Relaxed structures from a DFT study of these cases:
- Mo(CO)6 adsorbed on a full inhibitor layer of butylphosphonic acid (bound by BuPO3H2 + OH* → PC4H10O3* + H2O; 5.4 per nm²) on amorphous Al2O3 with 7.2 OH per nm²
- the reaction [C4H10O3P]* + Mo(CO)6 → [C4H10O3P]Mo(CO)5* + CO at a full inhibitor layer of butylphosphonic acid (bound by BuPO3H2 + OH* → PC4H10O3* + H2O; 5.4 per nm²) on amorphous Al2O3 with 7.2 OH per nm²
- the reaction Mo(CO)6 → Mo(CO)5* + CO at a full inhibitor layer of butylphosphonic acid (bound by BuPO3H2 + OH* → PC4H10O3* + H2O; 5.4 per nm²) on amorphous Al2O3 with 7.2 OH per nm²
- Mo(CO)6 adsorbed on a full inhibitor layer of butylphosphonic acid (bound by BuPO3H2 + OH* → PC4H10O3* + H2O; 5.4 per nm²), less one molecule per cell, on amorphous Al2O3 with 7.2 OH per nm²
- the reaction Mo(CO)6 → Mo(CO)5* + CO at a full inhibitor layer of butylphosphonic acid (bound by BuPO3H2 + OH* → PC4H10O3* + H2O; 5.4 per nm²), less one molecule per cell, on amorphous Al2O3 with 7.2 OH per nm²
- the reaction [C4H10O3P]* + Mo(CO)6 → [C4H10O3P]Mo(CO)5* + CO at a full inhibitor layer of butylphosphonic acid (bound by BuPO3H2 + OH* → PC4H10O3* + H2O; 5.4 per nm²), less one molecule per cell, on amorphous Al2O3 with 7.2 OH per nm²

They can include metastable forms and reference structures, such as a clean host or a free molecule. Learned potentials proposed many of the starting structures, and made any amorphous part.

A slab (Al36C30H68MoO79P6), relaxed in r2SCAN+rVV10 with the first 52 atoms held:
220
Lattice="10.3634 0 0 -0.0736 10.699 0 0 0 35" pbc="T T F"
H 0.559 4.656 6
H 9.607 0.713 6.199
H 5.632 10.403 6.731
O 0.467 5.129 6.829
O 9.748 10.666 6.761
H 9.216 6.821 7.071
O 5.081 10.394 7.52
H 5.85 3.325 7.611
H 1.074 0.032 7.696
O 8.667 6.339 7.703
O 9.895 2.857 7.856
O 7.309 9.059 7.923
O 7.394 1.112 8.008
O 5.21 2.731 8.013
O 2.407 3.369 8.13
Al 9.449 4.684 8.081
Al 1.776 5.05 8.104
O 2.843 6.349 8.106
Al 8.641 10.293 8.097
O 1.708 0.529 8.281
Al 1.059 2.227 8.485
Al 5.694 1.061 8.626
O 7.882 4.029 8.639
O 9.609 8.793 8.656
Al 8.473 2.212 8.85
Al 5.698 9.097 8.78
Al 8.071 7.672 8.858
O 3.776 9.044 9.201
Al 3.864 3.176 9.336
O 0.419 4.942 9.326
O 9.387 0.712 9.424
Al 3.141 7.388 9.432
O 4.031 1.361 9.509
O 6.329 7.542 9.528
Al 2.936 10.63 9.5
O 5.972 10.427 9.972
Al 6.879 4.149 10.114
O 0.801 2.328 10.245
O 5.134 4.168 10.174
Al 10.305 8.272 10.16
O 1.593 7.613 10.329
O 9.011 7.104 10.36
O 7.605 2.534 10.503
O 2.728 4.054 10.619
Al 0.226 0.58 10.739
O 4.096 6.629 10.674
Al 0.954 4.024 10.781
O 1.936 10.629 10.955
O 7.274 5.504 11.122
Al 5.875 6.843 11.183
O 9.971 9.604 11.252
Al 4.009 4.947 11.604
Al 8.901 5.94 11.7
Al 5.875 10.212 11.691
O 10.038 4.53 11.931
Al 8.236 1.935 12.05
Al 1.991 7.285 12.1
O 6.254 8.472 12.151
O 9.89 1.355 12.256
O 4.413 0.153 12.354
O 7.179 0.533 12.508
O 4.609 3.428 12.628
O 2.46 5.629 12.59
O 5.236 5.891 12.645
Al 2.541 10.349 12.646
O 0.303 7.47 12.677
Al 10.081 9.164 12.91
Al 4.163 1.796 13.122
O 2.778 8.557 13.096
O 7.761 3.226 13.208
O 2.48 1.45 13.317
O 8.592 5.998 13.448
O 0.894 10.281 13.471
Al 6.069 3.522 13.708
Al 0.733 1.333 13.801
Al 9.451 4.378 13.829
Al 6.994 8.457 13.788
O 8.714 8.648 13.843
Al 6.893 0.73 14.273
O 5.547 1.859 14.281
Al 2.106 5.364 14.306
Al 4.993 6.094 14.343
O 10.295 2.813 14.359
Al 9.767 7.032 14.418
O 0.41 5.496 14.585
O 6.227 9.821 14.656
O 6.157 7.311 14.82
O 3.345 6.602 14.87
O 5.761 4.645 15.004
Al 2.612 8.266 15.045
O 8.335 0.999 15.126
O 2.798 3.955 15.087
O 0.817 8.128 15.129
O 3.516 9.924 15.291
Al 9.06 2.474 15.621
O 8.563 4.149 15.553
H 2.879 10.598 15.613
O 1.092 0.765 15.696
H 6.578 6.9 15.681
O 8.946 7.262 16.047
H 0.505 8.354 16.017
Al 5.168 9.782 16.05
H 8.906 10.405 16.228
H 8.953 4.613 16.365
P 3.089 3.771 16.591
O 3.194 2.229 16.792
O 6.648 2.702 16.848
O 6.911 6.114 16.815
Al 6.139 4.461 16.851
O 9.559 10.211 16.95
O 5.917 0.355 16.986
P 0.285 0.734 16.979
O 2.592 8.161 16.965
O 4.365 4.42 17.078
O 9.853 2.042 17.15
O 5.041 8.463 17.173
H 0.819 4.079 17.283
P 8.36 6.551 17.272
H 1.799 5.536 17.431
H 3.849 2.067 17.584
C 1.793 4.452 17.594
O 9.162 5.371 17.726
P 6.159 1.616 17.831
P 3.76 8.027 17.96
H 7.831 8.699 18.191
H 2.156 1.006 18.341
C 1.238 0.428 18.438
H 1.435 10.074 18.364
H 8.2 0.697 18.625
O 4.868 1.951 18.571
O 3.905 6.654 18.551
C 8.094 7.723 18.608
O 6.516 4.44 18.682
H 3.697 10.194 18.973
C 7.401 1.285 19.077
C 2.08 4.144 19.066
H 7.204 7.352 19.13
H 10.07 8.419 19.153
H 7.834 2.26 19.32
H 1.919 3.078 19.251
H 3.131 4.346 19.28
C 3.516 9.176 19.327
H 4.701 6.319 19.514
C 9.269 7.802 19.579
H 2.453 9.102 19.565
H 0.048 1.722 19.696
H 9.693 6.803 19.697
C 0.542 0.747 19.767
H 1.375 6.019 19.796
H 5.012 2.862 19.87
H 0.174 4.741 19.865
H 10.117 0.012 19.952
C 1.235 4.958 20.03
P 6.124 4.678 20.113
H 6.731 10.215 20.158
C 6.82 0.597 20.321
O 5.381 5.998 20.342
H 5.274 8.451 20.408
H 5.78 0.893 20.462
O 5.249 3.479 20.629
C 4.298 8.896 20.621
H 2.3 1.516 20.743
C 1.522 0.769 20.941
H 8.194 3.856 20.885
H 8.153 5.603 20.856
C 8.862 8.332 20.946
H 8.506 9.36 20.854
H 1.97 10.511 21.011
H 3.264 7.07 21.114
H 4.5 9.852 21.111
C 7.578 4.721 21.153
H 8.003 7.754 21.31
H 8.634 0.681 21.489
C 1.635 4.692 21.473
C 7.576 0.925 21.602
H 2.684 4.954 21.641
C 3.535 8.009 21.599
H 0.469 8.889 21.636
H 1.524 3.635 21.723
H 7.528 2.006 21.764
H 2.593 8.504 21.861
H 0.014 7.245 22.044
C 9.996 8.264 21.953
H 0.283 1.994 22.248
H 1.024 5.266 22.171
C 0.854 1.062 22.277
H 0.165 0.266 22.565
H 5.288 7.277 22.62
C 7.282 4.733 22.651
H 6.951 9.824 22.686
C 7.001 0.21 22.816
H 6.674 3.859 22.912
H 6.676 5.612 22.898
C 4.329 7.736 22.867
H 9.687 8.597 22.947
H 5.958 0.501 22.975
H 1.599 1.149 23.07
O 3.907 2.715 23.203
H 9.161 5.611 23.206
H 9.152 3.857 23.251
H 4.528 8.66 23.417
C 8.554 4.745 23.491
H 3.793 7.058 23.534
H 7.559 0.454 23.723
C 3.423 3.214 24.106
O 1.128 6.473 24.491
C 1.649 5.553 24.923
C 8.259 4.793 24.983
H 7.684 5.686 25.237
H 7.678 3.922 25.297
O 0.025 2.124 25.371
C 0.944 2.781 25.537
H 9.174 4.809 25.577
Mo 2.592 3.972 25.835
C 4.214 5.207 26.096
O 5.098 5.916 26.23
C 3.548 2.464 26.848
O 4.085 1.635 27.42
C 1.801 4.605 27.618
O 1.363 4.945 28.615

A slab (Al36C30H68MoO79P6), relaxed in r2SCAN+rVV10 with the first 52 atoms held:
220
Lattice="10.3634 0 0 -0.0736 10.699 0 0 0 35" pbc="T T F"
H 0.559 4.656 6
H 9.607 0.713 6.199
H 5.632 10.403 6.731
O 0.467 5.129 6.829
O 9.748 10.666 6.761
H 9.216 6.821 7.071
O 5.081 10.394 7.52
H 5.85 3.325 7.611
H 1.074 0.032 7.696
O 8.667 6.339 7.703
O 9.895 2.857 7.856
O 7.309 9.059 7.923
O 7.394 1.112 8.008
O 5.21 2.731 8.013
O 2.407 3.369 8.13
Al 9.449 4.684 8.081
Al 1.776 5.05 8.104
O 2.843 6.349 8.106
Al 8.641 10.293 8.097
O 1.708 0.529 8.281
Al 1.059 2.227 8.485
Al 5.694 1.061 8.626
O 7.882 4.029 8.639
O 9.609 8.793 8.656
Al 8.473 2.212 8.85
Al 5.698 9.097 8.78
Al 8.071 7.672 8.858
O 3.776 9.044 9.201
Al 3.864 3.176 9.336
O 0.419 4.942 9.326
O 9.387 0.712 9.424
Al 3.141 7.388 9.432
O 4.031 1.361 9.509
O 6.329 7.542 9.528
Al 2.936 10.63 9.5
O 5.972 10.427 9.972
Al 6.879 4.149 10.114
O 0.801 2.328 10.245
O 5.134 4.168 10.174
Al 10.305 8.272 10.16
O 1.593 7.613 10.329
O 9.011 7.104 10.36
O 7.605 2.534 10.503
O 2.728 4.054 10.619
Al 0.226 0.58 10.739
O 4.096 6.629 10.674
Al 0.954 4.024 10.781
O 1.936 10.629 10.955
O 7.274 5.504 11.122
Al 5.875 6.843 11.183
O 9.971 9.604 11.252
Al 4.009 4.947 11.604
Al 8.901 5.941 11.699
Al 5.877 10.211 11.691
O 10.037 4.531 11.93
Al 8.235 1.936 12.05
Al 1.993 7.283 12.101
O 6.255 8.473 12.153
O 9.889 1.355 12.254
O 4.415 0.152 12.353
O 7.18 0.532 12.509
O 4.607 3.432 12.631
O 2.461 5.626 12.596
O 5.237 5.892 12.645
Al 2.543 10.347 12.644
O 0.304 7.47 12.677
Al 10.083 9.164 12.91
Al 4.165 1.796 13.117
O 2.78 8.556 13.096
O 7.758 3.227 13.207
O 2.482 1.454 13.308
O 8.591 6 13.446
O 0.896 10.283 13.466
Al 6.067 3.525 13.713
Al 0.739 1.337 13.792
Al 9.45 4.38 13.827
Al 6.996 8.46 13.791
O 8.716 8.65 13.845
Al 6.891 0.733 14.274
O 5.545 1.86 14.281
Al 2.105 5.365 14.314
Al 4.994 6.098 14.343
O 10.296 2.815 14.35
Al 9.769 7.033 14.414
O 0.408 5.497 14.583
O 6.23 9.824 14.663
O 6.159 7.313 14.821
O 3.346 6.603 14.872
O 5.756 4.647 15.008
O 8.331 1.004 15.13
O 2.769 3.966 15.132
O 0.821 8.129 15.129
Al 2.615 8.265 15.051
O 3.515 9.923 15.292
O 8.561 4.146 15.549
Al 9.068 2.475 15.616
H 2.875 10.598 15.607
O 1.114 0.772 15.678
H 6.58 6.905 15.683
O 8.953 7.257 16.044
H 0.502 8.36 16.014
Al 5.165 9.786 16.054
H 8.911 10.42 16.2
H 8.952 4.608 16.364
P 3.077 3.794 16.633
O 3.183 2.253 16.84
O 6.915 6.12 16.818
O 6.63 2.711 16.853
Al 6.134 4.471 16.856
O 9.571 10.209 16.913
O 5.887 0.369 16.994
P 0.301 0.728 16.956
O 2.599 8.158 16.973
O 9.872 2.038 17.137
O 4.363 4.445 17.093
O 5.046 8.466 17.176
P 8.37 6.544 17.269
H 0.82 4.101 17.377
H 1.804 5.557 17.512
H 3.842 2.09 17.628
C 1.801 4.473 17.668
O 9.166 5.357 17.717
P 6.148 1.626 17.84
P 3.767 8.035 17.971
H 7.877 8.694 18.199
H 2.16 0.99 18.334
H 1.445 10.053 18.332
C 1.246 0.405 18.413
H 8.206 0.711 18.591
O 4.873 1.965 18.605
O 3.917 6.673 18.582
C 8.134 7.714 18.609
O 6.524 4.451 18.685
H 3.698 10.216 18.962
C 7.409 1.285 19.062
C 2.128 4.148 19.13
H 7.25 7.354 19.148
H 10.128 8.39 19.12
H 7.838 2.26 19.312
H 1.963 3.081 19.307
H 3.189 4.335 19.309
C 3.527 9.2 19.328
H 0.004 1.676 19.635
H 4.74 6.337 19.551
C 9.33 7.777 19.557
H 2.468 9.123 19.581
C 0.521 0.714 19.726
H 9.748 6.774 19.663
H 5.035 2.878 19.906
H 1.466 6.019 19.914
H 10.037 10.66 19.9
H 0.268 4.74 20.044
P 6.157 4.694 20.121
C 1.337 4.956 20.147
H 6.772 10.196 20.128
C 6.858 0.576 20.307
O 5.426 6.022 20.36
H 5.303 8.49 20.389
H 5.821 0.867 20.479
C 4.331 8.939 20.611
H 2.241 1.534 20.715
O 5.281 3.504 20.654
H 8.203 5.601 20.846
H 8.581 9.332 20.836
C 1.468 0.786 20.922
H 8.224 3.854 20.872
C 8.944 8.307 20.93
H 1.928 10.539 21.045
C 7.621 4.726 21.145
H 4.543 9.904 21.08
H 3.32 7.118 21.176
H 8.092 7.727 21.306
H 8.719 0.728 21.366
C 7.661 0.893 21.562
C 1.823 4.68 21.566
C 3.59 8.076 21.625
H 0.546 8.896 21.61
H 2.886 4.913 21.662
H 7.555 1.961 21.778
H 1.701 3.626 21.826
C 10.087 8.254 21.929
H 2.648 8.57 21.887
H 0.124 7.241 22.014
H 0.137 2.031 22.106
C 0.749 1.132 22.217
H 1.277 5.268 22.308
H 0.094 0.321 22.542
O 4.121 1.67 22.572
C 7.331 4.737 22.645
H 5.357 7.371 22.644
H 7.263 9.714 22.614
C 7.235 0.089 22.782
H 6.737 3.854 22.907
H 6.711 5.605 22.893
C 4.408 7.853 22.887
H 9.776 8.579 22.924
H 6.19 0.278 23.027
H 1.459 1.318 23.022
H 9.235 3.91 23.216
H 9.181 5.661 23.222
H 4.635 8.804 23.379
C 8.604 4.767 23.482
H 3.88 7.222 23.604
H 7.836 0.35 23.657
C 3.927 1.452 23.675
O 1.74 9.209 24.634
C 8.313 4.754 24.975
C 2.357 10.095 25.004
H 7.788 3.839 25.262
H 7.679 5.598 25.257
C 1.84 2.187 25.541
O 0.901 2.834 25.481
Mo 3.524 1.017 25.64
H 9.23 4.808 25.563
C 5.131 10.537 25.781
O 6.058 9.879 25.88
C 4.609 2.658 26.235
O 5.199 3.58 26.558
C 3.076 0.575 27.597
O 2.823 0.325 28.681

A slab (Al36C30H68MoO79P6), relaxed in r2SCAN+rVV10 with the first 52 atoms held:
220
Lattice="10.3634 0 0 -0.0736 10.699 0 0 0 35" pbc="T T F"
H 0.559 4.656 6
H 9.607 0.713 6.199
H 5.632 10.403 6.731
O 0.467 5.129 6.829
O 9.748 10.666 6.761
H 9.216 6.821 7.071
O 5.081 10.394 7.52
H 5.85 3.325 7.611
H 1.074 0.032 7.696
O 8.667 6.339 7.703
O 9.895 2.857 7.856
O 7.309 9.059 7.923
O 7.394 1.112 8.008
O 5.21 2.731 8.013
O 2.407 3.369 8.13
Al 9.449 4.684 8.081
Al 1.776 5.05 8.104
O 2.843 6.349 8.106
Al 8.641 10.293 8.097
O 1.708 0.529 8.281
Al 1.059 2.227 8.485
Al 5.694 1.061 8.626
O 7.882 4.029 8.639
O 9.609 8.793 8.656
Al 8.473 2.212 8.85
Al 5.698 9.097 8.78
Al 8.071 7.672 8.858
O 3.776 9.044 9.201
Al 3.864 3.176 9.336
O 0.419 4.942 9.326
O 9.387 0.712 9.424
Al 3.141 7.388 9.432
O 4.031 1.361 9.509
O 6.329 7.542 9.528
Al 2.936 10.63 9.5
O 5.972 10.427 9.972
Al 6.879 4.149 10.114
O 0.801 2.328 10.245
O 5.134 4.168 10.174
Al 10.305 8.272 10.16
O 1.593 7.613 10.329
O 9.011 7.104 10.36
O 7.605 2.534 10.503
O 2.728 4.054 10.619
Al 0.226 0.58 10.739
O 4.096 6.629 10.674
Al 0.954 4.024 10.781
O 1.936 10.629 10.955
O 7.274 5.504 11.122
Al 5.875 6.843 11.183
O 9.971 9.604 11.252
Al 4.009 4.947 11.604
Al 8.901 5.941 11.699
Al 5.877 10.212 11.69
O 10.037 4.531 11.93
Al 8.235 1.936 12.05
Al 1.993 7.282 12.102
O 6.255 8.473 12.153
O 9.889 1.355 12.254
O 4.415 0.153 12.352
O 7.179 0.533 12.508
O 4.606 3.432 12.632
O 2.461 5.625 12.597
O 5.237 5.892 12.644
Al 2.543 10.348 12.645
O 0.304 7.471 12.677
Al 10.084 9.165 12.909
Al 4.165 1.796 13.118
O 2.78 8.557 13.095
O 7.756 3.227 13.206
O 2.481 1.455 13.309
O 8.592 6.002 13.445
O 0.897 10.284 13.467
Al 6.066 3.525 13.714
Al 0.738 1.337 13.793
Al 9.451 4.382 13.827
Al 6.997 8.462 13.79
O 8.717 8.652 13.845
Al 6.891 0.734 14.272
O 5.544 1.86 14.281
O 10.296 2.815 14.349
Al 2.105 5.365 14.317
Al 4.995 6.098 14.342
Al 9.769 7.034 14.415
O 0.408 5.499 14.583
O 6.23 9.825 14.662
O 6.164 7.311 14.817
O 3.348 6.603 14.87
O 5.754 4.647 15.009
Al 2.616 8.266 15.048
O 8.33 1.005 15.128
O 2.762 3.966 15.142
O 0.822 8.129 15.129
O 3.514 9.927 15.289
O 8.561 4.148 15.545
Al 9.067 2.477 15.613
H 2.873 10.6 15.608
O 1.111 0.771 15.683
H 6.582 6.908 15.68
O 8.954 7.257 16.045
H 0.507 8.356 16.016
Al 5.164 9.793 16.052
H 8.909 10.418 16.203
H 8.952 4.608 16.36
P 3.075 3.792 16.641
O 3.184 2.251 16.846
O 6.915 6.12 16.82
O 6.631 2.714 16.854
Al 6.132 4.472 16.857
O 9.567 10.212 16.919
O 5.885 0.372 16.997
P 0.295 0.732 16.96
O 2.601 8.159 16.967
O 9.867 2.043 17.136
O 4.362 4.444 17.095
O 5.05 8.463 17.163
P 8.37 6.542 17.27
H 0.821 4.094 17.401
H 1.804 5.551 17.533
H 3.842 2.088 17.633
C 1.804 4.467 17.686
O 9.166 5.355 17.716
P 6.151 1.629 17.842
P 3.772 8.035 17.962
H 7.876 8.69 18.206
H 2.149 0.997 18.347
H 1.432 10.062 18.349
C 1.233 0.415 18.424
H 8.219 0.731 18.582
O 4.878 1.969 18.611
O 3.919 6.673 18.573
C 8.141 7.711 18.613
O 6.52 4.454 18.688
H 3.703 10.217 18.948
C 7.415 1.288 19.061
C 2.143 4.139 19.145
H 10.138 8.392 19.101
H 7.264 7.347 19.161
H 7.831 2.266 19.32
H 1.988 3.069 19.317
H 3.203 4.333 19.318
C 3.536 9.201 19.314
H 4.731 6.342 19.543
C 9.348 7.774 19.547
H 9.771 6.772 19.64
H 2.476 9.121 19.566
C 0.506 0.725 19.736
H 0.007 1.697 19.655
H 5.041 2.877 19.916
H 10.01 10.682 19.902
H 1.476 5.999 19.952
H 0.282 4.715 20.07
P 6.153 4.701 20.123
H 6.835 10.178 20.12
C 1.351 4.933 20.172
C 6.871 0.557 20.297
H 5.82 0.804 20.443
O 5.414 6.025 20.359
H 5.303 8.475 20.382
C 4.338 8.941 20.599
H 2.232 1.515 20.731
O 5.283 3.508 20.662
H 8.213 5.597 20.823
C 1.466 0.758 20.923
H 8.204 3.85 20.909
C 8.986 8.295 20.93
H 8.635 9.326 20.854
H 1.934 10.511 20.995
C 7.615 4.741 21.148
H 4.563 9.906 21.059
H 3.298 7.143 21.187
H 8.133 7.721 21.314
H 8.701 0.824 21.39
C 7.63 0.909 21.571
C 1.84 4.641 21.587
C 3.578 8.105 21.62
H 0.608 8.849 21.568
H 2.9 4.889 21.687
H 7.443 1.963 21.804
H 1.731 3.581 21.829
C 10.149 8.216 21.904
H 2.643 8.619 21.862
H 0.173 7.196 21.969
H 0.226 1.98 22.23
C 0.78 1.038 22.251
O 4.157 1.547 22.335
H 1.284 5.208 22.339
H 0.077 0.246 22.514
C 7.314 4.81 22.643
H 7.317 9.69 22.569
H 5.303 7.369 22.693
C 7.245 0.053 22.77
H 6.703 3.946 22.932
H 6.706 5.696 22.855
C 4.371 7.897 22.9
H 9.87 8.538 22.91
H 6.194 0.186 23.031
H 1.51 1.102 23.06
H 9.187 5.706 23.183
H 9.183 3.957 23.278
C 4.066 1.858 23.429
H 4.624 8.855 23.364
C 8.58 4.848 23.489
H 7.841 0.314 23.647
H 3.808 7.312 23.629
O 0.873 3.327 24.956
C 8.28 4.934 24.978
C 1.937 2.946 25.116
O 4.856 5.29 25.07
C 4.515 4.207 25.185
H 7.679 5.818 25.204
H 7.718 4.058 25.315
Mo 3.85 2.275 25.428
C 3.125 0.366 25.643
H 9.195 4.985 25.568
O 2.63 10.008 25.732
C 5.774 1.647 25.791
O 6.842 1.313 26.02
C 3.611 2.599 27.442
O 3.477 2.769 28.562

A slab (Al36C24H68O73P6), relaxed in r2SCAN+rVV10 with the first 52 atoms held:
207
Lattice="10.3634 0 0 -0.0736 10.699 0 0 0 32.5" pbc="T T F"
H 0.559 4.656 6
H 9.607 0.713 6.199
H 5.632 10.403 6.731
O 0.467 5.129 6.829
O 9.748 10.666 6.761
H 9.216 6.821 7.071
O 5.081 10.394 7.52
H 5.85 3.325 7.611
H 1.074 0.032 7.696
O 8.667 6.339 7.703
O 9.895 2.857 7.856
O 7.309 9.059 7.923
O 7.394 1.112 8.008
O 5.21 2.731 8.013
O 2.407 3.369 8.13
Al 9.449 4.684 8.081
Al 1.776 5.05 8.104
O 2.843 6.349 8.106
Al 8.641 10.293 8.097
O 1.708 0.529 8.281
Al 1.059 2.227 8.485
Al 5.694 1.061 8.626
O 7.882 4.029 8.639
O 9.609 8.793 8.656
Al 8.473 2.212 8.85
Al 5.698 9.097 8.78
Al 8.071 7.672 8.858
O 3.776 9.044 9.201
Al 3.864 3.176 9.336
O 0.419 4.942 9.326
O 9.387 0.712 9.424
Al 3.141 7.388 9.432
O 4.031 1.361 9.509
O 6.329 7.542 9.528
Al 2.936 10.63 9.5
O 5.972 10.427 9.972
Al 6.879 4.149 10.114
O 0.801 2.328 10.245
O 5.134 4.168 10.174
Al 10.305 8.272 10.16
O 1.593 7.613 10.329
O 9.011 7.104 10.36
O 7.605 2.534 10.503
O 2.728 4.054 10.619
Al 0.226 0.58 10.739
O 4.096 6.629 10.674
Al 0.954 4.024 10.781
O 1.936 10.629 10.955
O 7.274 5.504 11.122
Al 5.875 6.843 11.183
O 9.971 9.604 11.252
Al 4.009 4.947 11.604
Al 8.901 5.941 11.7
Al 5.877 10.211 11.691
O 10.037 4.53 11.93
Al 8.236 1.936 12.05
Al 1.992 7.284 12.101
O 6.256 8.472 12.151
O 9.889 1.354 12.256
O 4.414 0.151 12.353
O 7.181 0.532 12.507
O 4.607 3.43 12.631
O 2.461 5.628 12.593
O 5.237 5.891 12.644
Al 2.542 10.349 12.645
O 0.304 7.471 12.678
Al 10.082 9.164 12.91
Al 4.165 1.795 13.12
O 2.78 8.556 13.098
O 7.759 3.227 13.207
O 2.482 1.45 13.315
O 8.592 6 13.447
O 0.896 10.281 13.47
Al 6.068 3.523 13.712
Al 0.737 1.335 13.8
Al 9.451 4.379 13.828
Al 6.996 8.457 13.789
O 8.717 8.649 13.848
Al 6.893 0.732 14.273
O 5.546 1.858 14.281
Al 2.105 5.364 14.31
Al 4.995 6.096 14.343
O 10.297 2.814 14.355
Al 9.767 7.033 14.419
O 0.409 5.497 14.585
O 6.23 9.822 14.656
O 6.162 7.31 14.819
O 3.347 6.602 14.87
O 5.756 4.645 15.006
Al 2.615 8.266 15.045
O 8.333 1.002 15.129
O 2.773 3.958 15.111
O 0.821 8.127 15.133
O 3.516 9.924 15.292
Al 9.065 2.475 15.619
O 8.565 4.148 15.551
H 2.877 10.599 15.61
O 1.1 0.768 15.688
H 6.582 6.899 15.682
H 0.508 8.351 16.021
Al 5.169 9.787 16.049
O 8.954 7.253 16.051
H 8.908 10.411 16.214
H 8.953 4.61 16.364
P 3.073 3.786 16.614
O 3.183 2.246 16.825
O 6.638 2.71 16.848
O 6.911 6.115 16.817
Al 6.127 4.468 16.857
O 9.563 10.209 16.933
O 5.906 0.363 16.989
P 0.291 0.73 16.97
O 2.601 8.16 16.97
O 9.861 2.04 17.144
O 4.353 4.441 17.081
O 5.052 8.459 17.162
H 0.81 4.098 17.343
P 8.362 6.544 17.276
H 1.795 5.554 17.469
H 3.845 2.085 17.611
C 1.79 4.471 17.636
O 9.156 5.36 17.734
P 6.158 1.624 17.834
P 3.773 8.037 17.961
H 7.828 8.69 18.195
H 2.172 0.971 18.32
C 1.243 0.413 18.425
H 1.416 10.053 18.357
H 8.207 0.701 18.602
O 4.875 1.959 18.588
O 3.918 6.672 18.57
C 8.106 7.717 18.611
O 6.488 4.446 18.683
H 3.747 10.218 18.948
C 7.415 1.291 19.064
C 2.11 4.163 19.103
H 7.226 7.342 19.147
H 10.074 8.451 19.132
H 7.852 2.265 19.3
H 1.927 3.102 19.295
H 3.173 4.336 19.279
C 3.547 9.207 19.313
H 4.699 6.33 19.531
C 9.295 7.811 19.564
H 2.484 9.157 19.552
H 0.064 1.733 19.664
H 9.744 6.821 19.668
C 0.56 0.76 19.753
H 1.464 6.057 19.84
H 5.033 2.859 19.902
H 10.136 0.03 19.961
H 0.261 4.79 20.016
P 6.128 4.683 20.122
C 1.332 5.002 20.104
H 6.743 10.223 20.146
C 6.849 0.604 20.314
O 5.374 5.993 20.366
H 5.288 8.451 20.406
H 5.815 0.912 20.474
C 4.322 8.921 20.61
H 2.334 1.543 20.681
O 5.279 3.471 20.661
H 8.209 3.859 20.831
H 8.188 5.602 20.769
H 8.483 9.331 20.85
C 1.549 0.815 20.918
C 8.893 8.323 20.94
H 1.987 10.555 21.023
C 7.615 4.735 21.109
H 3.24 7.127 21.11
H 4.542 9.876 21.093
H 8.071 7.705 21.324
H 8.677 0.642 21.463
C 1.83 4.761 21.523
C 7.627 0.915 21.586
H 2.899 4.976 21.599
C 3.528 8.064 21.588
H 0.479 8.991 21.591
H 7.611 1.996 21.751
H 1.691 3.72 21.82
H 2.595 8.585 21.828
C 10.048 8.322 21.927
H 0.122 7.325 22.016
H 0.294 2.088 22.149
C 0.89 1.177 22.241
H 1.309 5.384 22.253
H 0.224 0.383 22.585
C 7.389 4.777 22.618
H 5.223 7.262 22.652
H 6.961 9.826 22.671
C 7.046 0.212 22.805
H 6.769 3.927 22.921
H 6.825 5.677 22.882
C 4.291 7.785 22.872
H 9.735 8.647 22.922
H 6.015 0.531 22.979
H 1.638 1.344 23.019
H 9.272 3.862 23.099
H 9.312 5.612 23.083
C 8.704 4.754 23.389
H 4.538 8.714 23.394
H 3.708 7.162 23.553
H 7.621 0.434 23.706
C 8.502 4.771 24.896
H 7.917 3.908 25.222
H 7.966 5.67 25.209
H 9.454 4.749 25.429
